Relaxed structures from a DFT study of the reaction Al (adatom) + Si (top layer) → Al (top layer) + Si (adatom) (incorporation of an adatom) on clean Si(001)-2×1

They can include metastable forms and reference structures, such as a clean host or a free molecule. Learned potentials proposed many of the starting structures, and made any amorphous part.

A slab (AlH32Si112, net moment 1 μB), relaxed in r2SCAN+rVV10 with the first 64 atoms held:
145
Lattice="15.3748 0 0 0 15.3748 0 0 0 25" pbc="T T F"
H 1.922 0.789 6
H 5.766 0.789 6
H 9.609 0.789 6
H 13.453 0.789 6
H 1.922 3.055 6
H 5.766 3.055 6
H 9.609 3.055 6
H 13.453 3.055 6
H 1.922 4.633 6
H 5.766 4.633 6
H 9.609 4.633 6
H 13.453 4.633 6
H 1.922 6.899 6
H 5.766 6.899 6
H 9.609 6.899 6
H 13.453 6.899 6
H 1.922 8.476 6
H 5.766 8.476 6
H 9.609 8.476 6
H 13.453 8.476 6
H 1.922 10.742 6
H 5.766 10.742 6
H 9.609 10.742 6
H 13.453 10.742 6
H 1.922 12.32 6
H 5.766 12.32 6
H 9.609 12.32 6
H 13.453 12.32 6
H 1.922 14.586 6
H 5.766 14.586 6
H 9.609 14.586 6
H 13.453 14.586 6
Si 1.922 1.922 6.968
Si 5.766 1.922 6.968
Si 9.609 1.922 6.968
Si 13.453 1.922 6.968
Si 1.922 5.766 6.968
Si 5.766 5.766 6.968
Si 9.609 5.766 6.968
Si 13.453 5.766 6.968
Si 1.922 9.609 6.968
Si 5.766 9.609 6.968
Si 9.609 9.609 6.968
Si 13.453 9.609 6.968
Si 1.922 13.453 6.968
Si 5.766 13.453 6.968
Si 9.609 13.453 6.968
Si 13.453 13.453 6.968
Si 0 1.922 8.327
Si 3.844 1.922 8.327
Si 7.687 1.922 8.327
Si 11.531 1.922 8.327
Si 0 5.766 8.327
Si 3.844 5.766 8.327
Si 7.687 5.766 8.327
Si 11.531 5.766 8.327
Si 0 9.609 8.327
Si 3.844 9.609 8.327
Si 7.687 9.609 8.327
Si 11.531 9.609 8.327
Si 0 13.453 8.327
Si 3.844 13.453 8.327
Si 7.687 13.453 8.327
Si 11.531 13.453 8.327
Si 3.903 0.002 9.678
Si 3.863 3.84 9.682
Si 11.544 3.848 9.695
Si 15.311 3.844 9.682
Si 7.647 3.853 9.704
Si 3.905 7.683 9.679
Si 7.668 7.682 9.69
Si 11.572 7.687 9.689
Si 15.372 7.677 9.664
Si 3.847 11.538 9.671
Si 7.628 11.533 9.683
Si 11.543 11.531 9.682
Si 15.325 11.542 9.661
Si 7.682 15.37 9.696
Si 11.59 15.37 9.69
Si 15.35 15.372 9.693
Si 1.951 -0.001 10.94
Si 1.893 3.84 10.936
Si 1.951 7.687 10.937
Si 1.887 11.533 10.937
Si 9.601 3.879 11
Si 9.619 7.677 10.979
Si 9.581 11.533 10.957
Si 9.648 15.355 10.976
Si 5.788 0.011 11.133
Si 5.737 3.84 11.138
Si 13.425 3.839 11.143
Si 5.785 7.673 11.139
Si 13.495 7.655 11.089
Si 5.719 11.548 11.11
Si 13.447 11.561 11.093
Si 13.471 15.362 11.158
Si 1.926 1.92 12.267
Si 9.63 1.921 12.279
Si 1.92 5.763 12.258
Si 1.891 9.61 12.26
Si 9.507 9.616 12.277
Si 9.663 13.425 12.323
Si 1.918 13.452 12.267
Si 9.602 5.798 12.383
Si 13.515 9.606 12.402
Si 13.467 5.766 12.546
Si 5.682 9.63 12.487
Si 5.736 13.463 12.529
Si 5.772 1.922 12.556
Si 13.457 1.918 12.553
Si 5.76 5.744 12.556
Si 13.442 13.435 12.576
Si 11.483 9.597 13.543
Si 3.74 1.822 13.806
Si 11.438 1.823 13.815
Si 0.109 2.023 13.8
Si 7.812 2.005 13.802
Si 0.112 5.651 13.793
Si 3.727 5.876 13.795
Si 3.699 9.509 13.782
Si 0.066 9.715 13.79
Si 7.652 9.707 13.756
Si 0.104 13.336 13.803
Si 7.765 13.448 13.771
Si 3.726 13.566 13.808
Si 7.741 5.613 13.866
Si 11.501 5.912 13.898
Si 11.435 13.446 13.889
Si 8.732 0.02 14.546
Si 2.84 3.849 14.534
Si 0.969 7.692 14.519
Si 2.825 11.537 14.526
Si 0.987 15.367 14.539
Si 10.56 3.863 14.577
Al 8.526 7.703 14.711
Si 8.442 11.542 14.915
Si 10.817 11.414 15.012
Si 10.927 7.875 15.144
Si 8.339 3.791 15.249
Si 3.195 7.696 15.248
Si 3.212 0.007 15.263
Si 0.617 3.84 15.262
Si 0.599 11.517 15.261
Si 10.941 15.356 15.256
Si 12.249 9.729 15.85

A slab (AlH32Si112, net moment 1 μB), relaxed in r2SCAN+rVV10 with the first 64 atoms held:
145
Lattice="15.3748 0 0 0 15.3748 0 0 0 25" pbc="T T F"
H 1.922 0.789 6
H 5.766 0.789 6
H 9.609 0.789 6
H 13.453 0.789 6
H 1.922 3.055 6
H 5.766 3.055 6
H 9.609 3.055 6
H 13.453 3.055 6
H 1.922 4.633 6
H 5.766 4.633 6
H 9.609 4.633 6
H 13.453 4.633 6
H 1.922 6.899 6
H 5.766 6.899 6
H 9.609 6.899 6
H 13.453 6.899 6
H 1.922 8.476 6
H 5.766 8.476 6
H 9.609 8.476 6
H 13.453 8.476 6
H 1.922 10.742 6
H 5.766 10.742 6
H 9.609 10.742 6
H 13.453 10.742 6
H 1.922 12.32 6
H 5.766 12.32 6
H 9.609 12.32 6
H 13.453 12.32 6
H 1.922 14.586 6
H 5.766 14.586 6
H 9.609 14.586 6
H 13.453 14.586 6
Si 1.922 1.922 6.968
Si 5.766 1.922 6.968
Si 9.609 1.922 6.968
Si 13.453 1.922 6.968
Si 1.922 5.766 6.968
Si 5.766 5.766 6.968
Si 9.609 5.766 6.968
Si 13.453 5.766 6.968
Si 1.922 9.609 6.968
Si 5.766 9.609 6.968
Si 9.609 9.609 6.968
Si 13.453 9.609 6.968
Si 1.922 13.453 6.968
Si 5.766 13.453 6.968
Si 9.609 13.453 6.968
Si 13.453 13.453 6.968
Si 0 1.922 8.327
Si 3.844 1.922 8.327
Si 7.687 1.922 8.327
Si 11.531 1.922 8.327
Si 0 5.766 8.327
Si 3.844 5.766 8.327
Si 7.687 5.766 8.327
Si 11.531 5.766 8.327
Si 0 9.609 8.327
Si 3.844 9.609 8.327
Si 7.687 9.609 8.327
Si 11.531 9.609 8.327
Si 0 13.453 8.327
Si 3.844 13.453 8.327
Si 7.687 13.453 8.327
Si 11.531 13.453 8.327
Si 3.865 0 9.687
Si 15.319 0.002 9.672
Si 3.91 3.844 9.681
Si 7.682 3.844 9.694
Si 11.581 3.847 9.695
Si 15.356 3.841 9.687
Si 3.863 7.683 9.679
Si 7.658 7.697 9.699
Si 11.562 7.687 9.686
Si 15.325 7.684 9.673
Si 3.884 11.54 9.665
Si 7.663 11.527 9.68
Si 11.57 11.53 9.688
Si 15.349 11.529 9.682
Si 7.625 15.371 9.685
Si 11.541 15.371 9.687
Si 1.893 0.003 10.938
Si 1.955 3.843 10.938
Si 1.898 7.682 10.939
Si 1.94 11.531 10.937
Si 9.636 3.87 10.985
Si 9.622 7.688 10.982
Si 9.617 11.506 10.964
Si 9.575 15.368 10.957
Si 5.74 0.004 11.149
Si 13.435 0.011 11.118
Si 5.797 3.849 11.139
Si 13.478 3.843 11.143
Si 5.744 7.673 11.12
Si 13.45 7.663 11.127
Si 13.465 11.518 11.131
Si 5.763 11.56 11.102
Si 1.923 1.922 12.266
Si 9.602 1.92 12.285
Si 1.928 5.762 12.27
Si 9.653 5.786 12.335
Si 1.921 9.608 12.261
Si 9.662 9.611 12.345
Si 9.529 13.431 12.279
Si 1.915 13.454 12.26
Si 13.455 1.914 12.547
Si 5.69 9.628 12.457
Si 13.475 9.588 12.523
Si 13.489 13.459 12.5
Si 5.767 1.93 12.553
Si 5.782 5.768 12.551
Si 13.444 5.754 12.556
Si 5.75 13.455 12.555
Si 7.705 9.69 13.646
Si 11.456 13.423 13.718
Si 0.108 1.816 13.8
Si 7.789 1.839 13.815
Si 3.738 2.034 13.805
Si 11.431 2.004 13.81
Si 3.751 5.657 13.797
Si 11.443 5.782 13.846
Si 0.104 5.871 13.794
Si 7.784 5.876 13.846
Si 0.111 9.488 13.797
Si 3.73 9.722 13.795
Si 3.722 13.348 13.797
Si 7.76 13.548 13.844
Si 0.108 13.562 13.802
Si 11.542 9.343 13.895
Si 2.847 0.006 14.535
Si 10.459 0.006 14.536
Si 0.991 3.847 14.535
Si 8.716 3.86 14.52
Si 2.865 7.684 14.528
Si 10.651 11.384 14.478
Si 0.982 11.523 14.529
Si 8.363 11.549 14.948
Al 8.842 7.798 15.013
Si 10.929 3.864 15.184
Si 0.623 0.003 15.262
Si 8.256 0.014 15.266
Si 3.217 3.848 15.261
Si 0.639 7.679 15.256
Si 3.208 11.533 15.257
Si 11.295 7.576 15.412
Si 7.544 9.655 16.068

A slab (AlH32Si112, net moment 1 μB), relaxed in r2SCAN+rVV10 with the first 64 atoms held:
145
Lattice="15.3748 0 0 0 15.3748 0 0 0 25" pbc="T T F"
H 1.922 0.789 6
H 5.766 0.789 6
H 9.609 0.789 6
H 13.453 0.789 6
H 1.922 3.055 6
H 5.766 3.055 6
H 9.609 3.055 6
H 13.453 3.055 6
H 1.922 4.633 6
H 5.766 4.633 6
H 9.609 4.633 6
H 13.453 4.633 6
H 1.922 6.899 6
H 5.766 6.899 6
H 9.609 6.899 6
H 13.453 6.899 6
H 1.922 8.476 6
H 5.766 8.476 6
H 9.609 8.476 6
H 13.453 8.476 6
H 1.922 10.742 6
H 5.766 10.742 6
H 9.609 10.742 6
H 13.453 10.742 6
H 1.922 12.32 6
H 5.766 12.32 6
H 9.609 12.32 6
H 13.453 12.32 6
H 1.922 14.586 6
H 5.766 14.586 6
H 9.609 14.586 6
H 13.453 14.586 6
Si 1.922 1.922 6.968
Si 5.766 1.922 6.968
Si 9.609 1.922 6.968
Si 13.453 1.922 6.968
Si 1.922 5.766 6.968
Si 5.766 5.766 6.968
Si 9.609 5.766 6.968
Si 13.453 5.766 6.968
Si 1.922 9.609 6.968
Si 5.766 9.609 6.968
Si 9.609 9.609 6.968
Si 13.453 9.609 6.968
Si 1.922 13.453 6.968
Si 5.766 13.453 6.968
Si 9.609 13.453 6.968
Si 13.453 13.453 6.968
Si 0 1.922 8.327
Si 3.844 1.922 8.327
Si 7.687 1.922 8.327
Si 11.531 1.922 8.327
Si 0 5.766 8.327
Si 3.844 5.766 8.327
Si 7.687 5.766 8.327
Si 11.531 5.766 8.327
Si 0 9.609 8.327
Si 3.844 9.609 8.327
Si 7.687 9.609 8.327
Si 11.531 9.609 8.327
Si 0 13.453 8.327
Si 3.844 13.453 8.327
Si 7.687 13.453 8.327
Si 11.531 13.453 8.327
Si 3.902 0.002 9.678
Si 15.357 0.002 9.681
Si 3.866 3.846 9.69
Si 7.633 3.846 9.693
Si 11.538 3.843 9.696
Si 15.313 3.842 9.679
Si 3.903 7.683 9.672
Si 7.686 7.691 9.696
Si 11.594 7.687 9.687
Si 15.363 7.685 9.68
Si 3.845 11.539 9.668
Si 7.637 11.526 9.685
Si 11.548 11.531 9.683
Si 15.313 11.532 9.675
Si 7.667 15.371 9.686
Si 11.585 15.37 9.689
Si 1.949 0.006 10.938
Si 1.892 3.848 10.94
Si 1.956 7.685 10.937
Si 1.888 11.534 10.938
Si 9.576 3.851 10.98
Si 9.655 7.662 10.976
Si 9.592 11.484 10.961
Si 9.628 15.355 10.958
Si 5.786 0.019 11.135
Si 13.482 0.009 11.135
Si 13.429 3.839 11.133
Si 5.785 7.674 11.119
Si 13.491 7.672 11.131
Si 13.43 11.531 11.128
Si 5.721 11.555 11.101
Si 5.744 3.866 11.152
Si 1.922 1.926 12.266
Si 9.602 1.902 12.285
Si 1.927 5.768 12.272
Si 9.586 5.761 12.337
Si 1.925 9.61 12.259
Si 9.661 9.58 12.326
Si 9.592 13.407 12.277
Si 1.914 13.458 12.26
Si 13.456 5.75 12.543
Si 5.695 9.627 12.459
Si 13.479 9.604 12.518
Si 5.725 13.466 12.527
Si 13.471 13.458 12.527
Si 5.762 1.937 12.55
Si 13.45 1.924 12.552
Si 5.794 5.785 12.575
Si 7.715 9.72 13.642
Si 3.734 1.83 13.8
Si 11.42 1.824 13.805
Si 0.106 2.033 13.802
Si 7.775 2.08 13.826
Si 0.105 5.656 13.801
Si 3.749 5.889 13.801
Si 11.456 5.882 13.828
Si 3.734 9.509 13.798
Si 0.114 9.708 13.79
Si 0.107 13.348 13.801
Si 7.742 13.458 13.784
Si 3.719 13.576 13.803
Si 11.445 13.555 13.774
Si 7.797 5.801 13.871
Si 11.524 9.397 13.858
Si 0.992 0.005 14.534
Si 8.679 0.081 14.549
Si 2.86 3.864 14.536
Si 10.533 3.866 14.534
Si 0.995 7.681 14.535
Si 2.849 11.538 14.528
Si 10.733 11.468 14.489
Al 8.754 7.788 14.994
Si 8.441 11.55 14.965
Si 8.315 3.903 15.233
Si 10.906 15.365 15.248
Si 3.215 0.016 15.265
Si 0.636 3.847 15.26
Si 3.223 7.698 15.264
Si 0.625 11.525 15.251
Si 11.229 7.647 15.411
Si 7.529 9.693 16.066
